Relaxed surfaces of HN3Mo3 (P321)

Miller indices refer to the conventional cell with roughly a = 5.0 Å, c = 18.9 Å. A slab's termination, or an adsorbate's site, needn't be the most stable one. Unless it was free, the lattice is the bulk crystal's, which may come from another functional.

A (0001) slab (12 H, 36 Mo and 36 N atoms), relaxed in r2SCAN with the first 42 atoms held:
84
Lattice="4.9265 0 0 0 8.533 0 0 0 33.8488" pbc="T T F"
Mo 1.649 0.001 12.666
Mo 4.102 1.427 12.666
Mo 1.64 2.838 12.666
Mo 4.112 4.267 12.666
Mo 1.638 5.694 12.666
Mo 4.103 7.105 12.666
N 0.82 1.428 14.095
N 3.29 2.843 14.095
N 0.816 4.262 14.095
N 3.283 5.695 14.095
N 0.827 7.109 14.095
N 3.28 8.529 14.095
Mo 1.644 0.002 15.498
Mo 4.103 1.422 15.498
Mo 1.643 2.842 15.498
Mo 4.107 4.269 15.498
Mo 1.64 5.689 15.498
Mo 4.107 7.109 15.498
H 0 0 16.924
N 2.463 1.422 16.926
N 0 2.844 16.923
H 2.463 4.266 16.924
N 0 5.689 16.926
N 2.463 7.111 16.923
Mo 4.107 1.424 18.351
Mo 1.64 2.844 18.351
Mo 4.107 4.264 18.351
Mo 1.643 5.691 18.351
Mo 4.103 7.111 18.351
Mo 1.644 8.531 18.351
N 3.28 0.004 19.754
N 0.827 1.424 19.754
N 3.283 2.838 19.754
N 0.816 4.271 19.754
N 3.29 5.69 19.754
N 0.82 7.105 19.754
Mo 1.649 -0.001 21.183
Mo 4.103 1.428 21.183
Mo 1.638 2.839 21.183
Mo 4.112 4.266 21.183
Mo 1.64 5.695 21.183
Mo 4.102 7.106 21.183
H 0.002 0.001 7.545
H 0.005 2.891 7.554
H 2.461 7.063 7.556
N 0.005 0.002 8.559
N 4.925 2.847 8.566
N 2.459 4.264 8.635
N 2.466 7.107 8.568
H 2.505 1.369 8.731
H 4.891 5.743 8.734
Mo 4.144 1.42 9.826
Mo 1.639 2.895 9.818
Mo 4.063 4.23 9.821
Mo 1.684 5.665 9.822
Mo 4.091 7.141 9.829
Mo 1.625 8.514 9.826
N 2.468 1.427 11.126
N 4.924 5.683 11.128
N 0.006 2.85 11.213
N 2.459 7.105 11.229
N 0.002 8.53 11.226
N 2.463 4.269 11.252
N 2.469 1.417 22.636
N 2.465 4.27 22.623
N 4.922 5.694 22.62
N 4.926 8.53 22.597
N 0.005 2.84 22.723
N 2.46 7.116 22.721
Mo 1.6 0.036 24.028
Mo 4.103 1.372 24.031
Mo 1.681 2.847 24.023
Mo 4.088 4.286 24.023
Mo 1.627 5.658 24.02
Mo 4.147 7.134 24.026
H 0.042 2.897 25.118
H 2.427 7.057 25.115
N 4.922 0.002 25.214
N 2.462 1.42 25.283
N 2.468 4.265 25.29
N 0.003 5.692 25.281
H 2.468 1.376 26.295
H 2.465 4.265 26.303
H 4.924 5.736 26.293

A (0001) slab (6 H, 18 Mo and 18 N atoms), relaxed in r2SCAN with the first 21 atoms held:
42
Lattice="4.9265 0 0 -2.4633 4.2665 0 0 0 33.5817" pbc="T T F"
Mo 1.649 0.001 12.666
Mo 4.102 1.427 12.666
Mo 1.64 2.838 12.666
N 0.82 1.428 14.095
N -1.636 2.843 14.095
N 0.816 4.262 14.095
Mo 1.644 0.002 15.498
Mo 4.103 1.422 15.498
Mo 1.643 2.842 15.498
H 0 0 16.924
N 2.463 1.422 16.926
N 0 2.844 16.923
Mo -0.82 1.424 18.351
Mo 1.64 2.844 18.351
Mo -0.82 4.264 18.351
N 3.28 0.004 19.754
N 0.827 1.424 19.754
N 3.283 2.838 19.754
Mo -0.824 1.428 21.183
Mo 1.638 2.839 21.183
Mo -0.815 4.266 21.183
H 0 0 7.542
H 0 2.844 7.533
N 0 2.844 8.547
N 0 0 8.556
H 2.463 1.422 8.745
Mo -0.781 1.423 9.827
Mo 1.621 2.878 9.827
Mo -0.84 4.231 9.827
N 2.463 1.422 11.122
N 0 0 11.248
N 0 2.844 11.236
N 0 0 22.615
N 2.463 1.422 22.641
N 0 2.844 22.714
Mo 1.601 0.024 24.028
Mo 4.106 1.375 24.028
Mo 1.683 2.868 24.028
H 0 2.844 25.123
N 0 0 25.209
N 2.463 1.422 25.268
H 2.463 1.422 26.281
